Relaxed surfaces of BaPb9W10O40 (I-4)

Miller indices refer to the conventional cell with roughly a = 12.3 Å, c = 12.1 Å. A slab's termination, or an adsorbate's site, needn't be the most stable one. Unless it was free, the lattice is the bulk crystal's, which may come from another functional.

A (001) slab (2 Ba, 80 O, 18 Pb and 20 W atoms), relaxed in r2SCAN with the first 40 atoms held:
120
Lattice="12.2959 0 0 0 12.2959 0 0 0 26.9293" pbc="T T F"
W 6.148 0 11.942
Pb 2.471 1.225 11.905
W 11.076 2.481 11.888
Pb 0 6.148 11.942
W 1.22 9.815 11.888
Pb 9.825 11.071 11.905
Pb 7.373 3.677 11.979
W 3.667 4.928 11.996
W 8.629 7.367 11.996
Pb 4.923 8.619 11.979
O 10.924 1.006 12.872
O 6.26 1.484 12.932
O 11.181 3.948 12.906
O 1.115 8.348 12.906
O 6.036 10.812 12.932
O 1.372 11.29 12.872
O 3.539 3.446 12.984
O 8.492 5.863 12.96
O 3.804 6.433 12.96
O 8.757 8.85 12.984
O 1.139 2.26 13.946
O 11.157 10.036 13.946
O 3.805 0.231 13.992
O 8.695 2.735 13.977
O 6.016 4.665 13.974
O 1.355 5.218 13.968
O 10.941 7.078 13.968
O 6.28 7.631 13.974
O 3.601 9.561 13.977
O 8.491 12.065 13.992
W 1.255 3.725 14.95
Pb 9.846 4.889 14.948
Pb 2.45 7.407 14.948
W 11.041 8.571 14.95
Ba 0 0 14.965
W 8.571 1.255 14.98
Pb 4.889 2.45 14.982
W 6.148 6.148 14.965
Pb 7.407 9.846 14.982
W 3.725 11.041 14.98
O 5.104 3.802 8.029
O 7.191 8.494 8.029
O 4.724 0.985 8.068
O 0.239 1.406 8.08
O 9.585 3.482 8.086
O 2.287 5.998 8.11
O 10.008 6.298 8.11
O 2.711 8.814 8.086
O 12.057 10.89 8.08
O 7.571 11.31 8.068
Ba 6.148 6.148 8.86
W 0 0 9.094
Pb 8.612 1.258 9.059
W 4.909 2.405 9.071
Pb 1.261 3.695 9.082
W 9.845 4.877 9.122
W 2.451 7.419 9.122
Pb 11.035 8.601 9.082
W 7.387 9.891 9.071
Pb 3.684 11.038 9.059
O 10.737 0.237 10.026
O 6.472 2.241 10
O 3.337 2.605 9.986
O 11.426 4.678 10.026
O 0.87 7.618 10.026
O 8.959 9.691 9.986
O 5.824 10.055 10
O 1.559 12.059 10.026
O 8.318 5.102 10.071
O 3.978 7.194 10.071
O 0.312 2.326 10.945
O 9.561 2.623 10.923
O 2.735 9.673 10.923
O 11.984 9.97 10.945
O 4.639 0.13 10.967
O 5.141 4.741 11.009
O 2.17 5.028 10.991
O 10.126 7.267 10.991
O 7.155 7.555 11.009
O 7.657 12.166 10.967
O 2.757 3.569 15.934
O 12.029 3.798 15.915
O 7.655 5.996 15.938
O 4.641 6.3 15.938
O 0.266 8.498 15.915
O 9.539 8.727 15.934
O 10.068 1.148 15.961
O 7.06 1.378 15.952
O 5.236 10.918 15.952
O 2.228 11.148 15.961
O 1.541 5.909 16.829
O 10.754 6.387 16.829
O 4.03 1.005 16.88
O 8.927 3.5 16.9
O 5.785 3.91 16.88
O 6.511 8.386 16.88
O 3.369 8.796 16.9
O 8.266 11.291 16.88
O 0.933 1.485 16.995
O 11.363 10.811 16.995
W 7.353 3.699 17.811
Pb 3.712 4.923 17.835
W 0 6.148 17.772
Pb 8.584 7.373 17.835
W 4.942 8.597 17.811
Pb 6.148 0 17.852
W 2.511 1.254 17.876
Pb 11.065 2.491 17.854
Pb 1.231 9.805 17.854
W 9.785 11.042 17.876
O 7.137 2.287 18.82
O 12.044 4.734 18.781
O 7.553 5.103 18.834
O 4.743 7.193 18.834
O 0.252 7.561 18.781
O 5.159 10.009 18.82
O 9.989 0.158 18.884
O 2.805 2.67 18.87
O 9.491 9.626 18.87
O 2.307 12.138 18.884

A (100) slab (2 Ba, 80 O, 18 Pb and 20 W atoms), relaxed in r2SCAN with the first 48 atoms held:
120
Lattice="12.0915 0 0 0 12.2959 0 0 0 27.4173" pbc="T T F"
O 2.093 4.776 11.641
O 7.042 10.941 11.565
O 10.033 10.096 11.749
O 11.072 3.888 11.774
Pb 6.063 2.45 11.893
W 12.077 2.423 11.89
Pb 3.06 8.619 11.859
W 9.015 8.629 11.854
O 11.095 0.93 11.989
O 9.998 7.154 12.007
O 2.033 0.112 12.119
O 7.037 6.28 12.117
O 8.105 1.115 12.835
O 1.019 7.287 12.895
O 5.073 0.231 12.978
O 4.041 6.433 12.978
W 3.077 4.928 13.116
Pb 9.031 4.923 13.106
W 6.061 11.041 13.058
Pb 12.074 11.037 13.085
O 4.064 3.446 13.243
O 5.058 9.561 13.182
O 8.027 8.757 13.337
O 0.988 2.547 13.369
O 7.034 3.601 14.048
O 1.981 9.687 14.08
O 10.11 2.702 14.174
O 11.104 8.883 14.235
Pb 2.986 1.225 14.311
W 9.122 1.22 14.302
Pb 6.029 7.407 14.333
O 11.119 5.917 14.44
W 0.015 7.403 14.36
O 10.087 12.011 14.439
O 7.065 11.157 14.523
O 2.059 5.033 14.582
O 8.079 6.036 15.298
O 0.991 12.164 15.3
O 5.049 5.218 15.428
O 3.953 11.29 15.41
Pb 0.017 3.698 15.524
W 6.031 3.725 15.528
O 5.027 2.26 15.644
W 2.969 9.815 15.563
Pb 9.106 9.825 15.558
O 3.987 8.348 15.668
O 8.139 1.372 15.776
O 0.997 7.503 15.853
O 7.204 0.875 7.011
O 2.097 6.874 7.067
O 5.152 2.75 8.022
O 4.063 8.87 7.974
O 1.004 9.69 8.145
O 7.99 3.487 8.187
W 6.126 1.252 8.293
W 3.176 7.339 8.324
Pb 8.958 7.281 8.448
O 5.004 12.15 8.414
Pb 0.032 1.121 8.477
O 4.326 5.961 8.532
Pb 3.571 3.817 9.176
O 9.967 5.311 9.218
Pb 5.606 10.015 9.159
O 7.163 6.087 9.289
O 11.157 11.492 9.252
O 1.938 12.291 9.26
O 10.91 8.42 9.4
O 10.199 2.279 9.457
W 9.092 3.711 9.48
W 12.004 9.872 9.45
O 7.044 1.259 9.874
O 2.205 7.425 9.851
O 8.12 8.476 10.303
O 0.902 2.315 10.355
W 3.036 0.058 10.638
O 3.984 1.568 10.568
Ba 0.041 6.182 10.639
W 6.031 6.188 10.641
O 5.111 7.719 10.569
O 4.005 10.812 10.683
Pb 8.965 0.055 10.771
O 5.094 4.624 10.765
O 8.182 3.735 11.029
O 0.849 9.84 10.98
O 2.136 2.413 16.388
O 6.894 8.604 16.437
Pb 2.92 6.093 16.647
O 11.14 1.524 16.653
O 10.051 7.632 16.734
O 10.029 4.58 16.849
W 9.081 6.09 16.779
O 11.157 10.725 16.849
Ba 6.087 12.262 16.778
W 12.076 12.255 16.776
O 6.948 3.833 17.062
O 2.074 9.968 17.114
O 0.998 4.889 17.543
O 8.251 11.019 17.567
W 3.047 2.437 17.937
O 4.153 3.869 17.96
W 5.958 8.572 17.967
O 4.864 10.024 18.017
O 1.117 0.061 18.129
O 3.921 0.837 18.199
Pb 9.617 2.331 18.241
O 7.984 6.153 18.158
O 5.111 6.952 18.166
Pb 11.651 8.429 18.258
O 10.372 0.187 18.885
Pb 6.078 5.027 18.94
O 11.05 6.294 19.003
Pb 2.913 11.163 18.969
W 0.08 4.896 19.124
W 9.222 11.105 19.093
O 1.944 2.661 19.23
O 7.05 8.753 19.272
O 11.198 3.398 19.395
O 10.109 9.574 19.444
O 8.143 11.57 20.35
O 1.158 5.273 20.407

A (211) slab (3 Ba, 120 O, 27 Pb and 30 W atoms), relaxed in r2SCAN with the first 60 atoms held:
180
Lattice="10.5899 0 0 -0.2353 17.2435 0 0 0 29.6231" pbc="T T F"
Pb 7.537 0.579 12.935
Pb 9.609 7.534 12.921
Pb 5.295 10.96 12.929
Pb 1.023 14.438 12.906
Pb 3.246 4.045 12.953
O 2.812 10.168 13.043
O 0.791 3.282 13.087
O 7.069 6.807 13.103
O 9.07 13.649 13.088
O 4.802 17.095 13.059
O 4.24 6.473 13.441
O -0.061 9.891 13.4
O 6.205 13.359 13.399
O 1.949 16.817 13.437
O 8.53 2.974 13.476
O 3.502 14.362 13.824
O 10.062 0.608 13.862
O 5.731 3.973 13.922
O 1.482 7.443 13.859
O 7.77 10.875 13.867
W 1.443 10.526 14.139
W 3.687 0.195 14.18
W 10.021 3.615 14.205
W 5.713 7.129 14.209
W 7.69 13.997 14.167
O 1.233 12.272 14.414
O 3.468 1.944 14.481
O 9.769 5.364 14.467
O 5.464 8.878 14.492
O 7.476 15.752 14.456
O 6.358 1.434 15.142
O 2.075 4.924 15.146
O 8.324 8.344 15.142
O 4.114 11.837 15.131
O -0.186 15.334 15.109
W 1.843 6.673 15.432
W 8.101 10.091 15.44
W 3.905 13.593 15.392
W 10.198 17.073 15.426
W 6.114 3.18 15.468
O 1.788 9.781 15.724
O 8.035 13.214 15.728
O 3.823 16.655 15.744
O 10.385 2.861 15.787
O 6.072 6.342 15.779
O 5.403 14.216 16.139
O 1.347 0.428 16.196
O 7.608 3.839 16.198
O 3.335 7.308 16.185
O 9.607 10.692 16.172
O 9.062 0.143 16.53
O 0.482 7.019 16.537
O 2.576 13.937 16.524
O 4.764 3.526 16.584
O 6.757 10.469 16.564
Pb 2.261 2.8 16.718
Pb 8.545 6.236 16.663
Pb 4.271 9.736 16.68
Ba 0 13.152 16.683
Pb 6.339 16.592 16.672
O 9.826 1.728 7.995
O 5.435 5.245 8.043
O 1.196 8.721 8.033
O 7.512 12.135 8.033
O 3.191 15.548 8.032
Pb 1.805 2.339 8.133
Pb 8.123 5.844 8.119
Pb 3.827 9.264 8.153
Pb 10.129 12.704 8.177
Pb 5.86 16.146 8.163
O 7.03 1.119 8.476
O 2.647 4.604 8.509
O 9.023 8.074 8.54
O 4.733 11.504 8.549
O 0.421 14.946 8.577
O 4.159 2.179 8.946
O 10.477 5.657 8.884
O 6.227 9.131 8.913
O 1.927 12.541 8.938
O 8.228 15.978 8.947
W 8.486 1.922 9.111
W 4.104 5.399 9.169
W -0.107 8.856 9.192
W 6.202 12.278 9.188
W 1.9 15.722 9.195
O 8.168 3.699 9.268
O 1.841 0.259 9.408
O 3.811 7.187 9.383
O 10.162 10.63 9.423
O 5.892 14.054 9.412
O 0.761 3.122 10.07
O 7.075 6.613 10.061
O 2.782 10.011 10.095
O 9.08 13.459 10.122
O 4.749 16.881 10.076
W 4.648 1.391 10.444
W 0.458 4.892 10.371
W 6.761 8.367 10.409
W 2.46 11.772 10.432
W 8.756 15.22 10.447
O 8.952 1.273 10.726
O 4.593 4.679 10.735
O 0.408 8.123 10.758
O 6.714 11.556 10.76
O 2.406 15.008 10.776
O 1.916 5.609 11.119
O 6.129 2.072 11.155
O 8.234 9.058 11.168
O 3.926 12.489 11.174
O 10.215 15.948 11.192
O 9.738 5.142 11.539
O 5.42 8.609 11.549
O 3.325 1.685 11.601
O 1.127 12.029 11.574
O 7.42 15.492 11.587
Pb 0.749 1.046 11.671
Ba 7.113 4.472 11.686
Pb 2.819 7.912 11.663
Pb 9.096 11.371 11.703
Pb 4.8 14.802 11.667
Pb 9.05 2.394 17.93
Pb 4.752 5.856 17.943
Pb 0.472 9.268 17.923
Pb 6.754 12.734 17.937
Pb 2.534 16.223 17.928
O 6.496 1.646 17.98
O 8.442 8.618 18.031
O 2.135 5.149 18.107
O 4.187 12.046 18.066
O -0.115 15.563 18.068
O 3.638 1.288 18.423
O 9.899 4.734 18.429
O 5.636 8.189 18.445
O 7.695 15.059 18.443
O 1.385 11.594 18.489
O 0.838 2.196 18.91
O 7.121 5.66 18.883
O 2.853 9.144 18.855
O 9.131 12.521 18.928
O 4.893 15.989 18.85
W 5.154 1.965 19.113
W 0.764 5.444 19.202
W 7.111 8.894 19.175
W 2.85 12.316 19.208
W 9.139 15.797 19.204
O 4.905 3.709 19.435
O 9.038 0.315 19.522
O 0.458 7.22 19.502
O 6.802 10.657 19.518
O 2.498 14.077 19.509
O 7.998 3.152 20.205
O 3.709 6.682 20.206
O 10.009 10.023 20.218
O 5.725 13.495 20.205
O 1.415 16.917 20.218
W 7.651 4.92 20.436
W 3.373 8.438 20.43
W 5.412 15.274 20.422
W 1.294 1.435 20.479
W 9.661 11.791 20.478
O 5.631 1.24 20.651
O 1.216 4.715 20.731
O 7.636 8.135 20.678
O 3.361 11.583 20.727
O 9.674 15.032 20.703
O 9.104 5.725 21.056
O 4.842 9.208 21.086
O 0.523 12.601 21.111
O 6.879 16.061 21.056
O 2.72 2.203 21.191
Pb 10.024 7.973 21.444
Pb 1.442 14.834 21.446
Pb 7.997 1.065 21.457
Pb 5.761 11.412 21.468
O 10.554 1.549 21.623
Ba 3.752 4.509 21.622
O 6.38 5.037 21.647
O 2.06 8.537 21.592
O 4.111 15.423 21.579
O 8.365 11.9 21.653

A (103) slab (3 Ba, 120 O, 27 Pb and 30 W atoms), relaxed in r2SCAN with the first 75 atoms held:
180
Lattice="12.2959 0 0 -6.148 19.4095 0 0 0 29.1353" pbc="T T F"
W 1.255 1.652 12.178
W 2.481 11.918 12.289
O -1.006 9.149 12.417
Pb 9.846 2.758 12.542
O 8.348 9.383 12.529
O -0.112 15.483 12.472
O 0.231 6.488 12.724
Pb -1.225 13.103 12.695
O -4.776 15.918 12.679
O -5.009 19.356 12.676
O 8.695 0.408 12.794
O 9.561 6.687 12.773
W 6.148 3.959 12.918
O 3.948 11.502 13.224
W 7.367 14.21 13.154
Pb 2.45 5.15 13.326
O 1.006 11.757 13.272
O 4.776 17.83 13.305
O 6.016 2.241 13.398
O 0.112 18.304 13.397
O 5.218 8.824 13.464
O 2.26 9.036 13.51
Pb 3.677 15.409 13.529
O 1.355 2.765 13.575
W -1.255 6.257 13.687
W 0 16.585 13.876
O 3.539 0.774 13.959
Pb 7.407 7.478 14.054
O -3.446 13.782 14.053
O 5.863 14.041 14.113
O 11.181 1.227 14.189
O -1.355 4.532 14.155
O -2.26 11.201 14.219
O 6.28 5.059 14.322
O 7.078 11.399 14.308
Pb -3.677 17.737 14.292
W 3.725 8.613 14.428
O 8.492 3.063 14.734
W 4.928 18.926 14.699
Ba 0 9.801 14.833
O 1.484 16.17 14.781
O 3.804 3.605 14.912
O 3.601 6.895 14.92
O -1.484 16.383 14.851
Pb 7.373 0.681 14.985
O 2.735 13.53 15.016
O -1.139 7.336 15.098
O -0.231 13.72 15.094
W 8.571 10.998 15.21
W 3.667 1.875 15.36
O 1.115 5.408 15.56
O 8.757 5.909 15.643
Pb 4.889 12.134 15.58
O 6.433 18.495 15.573
O 8.491 9.279 15.685
O 3.446 18.739 15.678
Pb 0 3.017 15.791
O 3.805 9.717 15.829
O -4.665 15.827 15.765
O 4.665 16.077 15.847
W 1.255 13.336 16.008
W 8.629 4.193 16.119
O 5.142 1.424 16.247
O 6.036 7.757 16.302
O 2.2 1.658 16.359
Pb -2.45 14.442 16.372
Pb 4.923 5.377 16.525
O 1.372 8.193 16.509
O 1.139 11.631 16.506
O -3.601 12.092 16.624
O 0.231 18.173 16.554
O -2.735 18.371 16.603
W 6.148 15.643 16.748
W 1.22 6.485 16.984
O 10.096 3.776 17.054
O 7.304 1.615 8.014
O 1.359 11.656 8.303
O -1.497 12.369 8.473
O 0.099 4.092 8.644
Pb 3.597 10.713 8.968
O 6.27 14.374 9.031
O 7.793 4.176 9.111
O 3.458 14.569 9.113
W -0.078 11.753 9.333
W 7.402 2.472 9.492
O 4.573 6.196 9.535
Pb -3.626 12.957 9.622
O -0.968 16.472 9.745
O 0.126 6.653 9.759
O -3.795 16.876 9.789
Pb 3.697 3.703 9.924
O -0.432 10.143 10.013
W 4.866 14.054 10.015
W 0.048 4.913 10.145
O 9.479 8.656 10.132
O 5.748 2.4 10.349
O 4.808 9.015 10.307
O 4.755 12.216 10.257
O 3.808 18.653 10.336
Pb 1.229 15.363 10.377
O 8.691 1.78 10.53
Pb 8.655 5.884 10.451
O 0.843 18.995 10.523
O 0.231 12.952 10.662
W -2.422 16.304 10.713
W 4.837 7.288 10.878
O 2.358 10.817 10.87
Ba 6.122 17.595 10.918
O 1.593 4.468 11.032
O 10.722 4.656 10.965
O -2.631 14.492 11.023
O 2.736 1.816 11.141
O -2.633 11.447 11.123
Pb 0.908 8.334 11.187
O -0.201 2.008 11.265
O 5.025 15.165 11.431
W 2.383 18.729 11.367
W -2.5 9.658 11.504
O 6.428 6.905 11.625
Pb 5.021 0.47 11.732
O 7.211 13.126 11.728
O 2.664 13.635 11.842
O 2.243 16.979 11.907
O 7.641 4.208 11.977
O 4.654 4.397 12.006
O 3.451 7.066 11.972
Pb 6.124 10.677 12.116
O -2.275 17.373 12.143
Pb 2.515 16.884 16.989
O 11.341 1.077 17.134
O 7.159 3.987 17.08
O -1.423 10.176 17.084
O 6.35 10.534 17.155
O 5.959 13.925 17.181
Pb 9.719 7.715 17.38
O 1.443 14.433 17.418
O 8.33 1.174 17.47
W -1.234 17.893 17.541
W 6.184 8.809 17.743
O 3.613 12.271 17.767
O 2.665 6.071 17.878
O -1.051 16.122 17.944
Pb -4.627 19.229 17.861
O 3.954 3.525 18.037
O -0.289 6.333 17.988
Pb 2.655 9.974 18.02
O 0.799 3.682 18.066
O -1.012 13.091 18.059
W 9.931 0.801 18.195
O 6.281 16.706 18.194
O -3.901 14.566 18.436
W -1.271 11.301 18.47
O 6.053 6.489 18.566
O 7.742 8.606 18.585
O 4.684 8.974 18.7
Pb 7.402 12.184 18.713
Ba 6.087 2.119 18.767
O 9.023 5.85 18.786
O 3.862 15.326 18.752
O 3.821 18.478 18.755
W 2.382 3.257 18.908
O -0.927 18.937 18.903
O -3.237 17.397 19.017
W 3.717 13.511 19.108
Pb -1.278 4.487 19.162
O 2.371 1.509 19.285
O 0.063 10.772 19.443
O -2.763 11.232 19.418
Pb -0.04 14.609 19.484
O 10.131 1.864 19.565
W 7.355 5.824 19.634
W -3.596 15.802 19.731
O 6.99 4.143 20.057
O 5.116 13.112 20.064
O 2.31 13.304 20.114
Pb 5.042 16.772 20.104
O 2.389 4.062 20.42
O -2.183 15.219 20.616
O -5.027 15.924 20.769
O 7.448 6.717 21.092
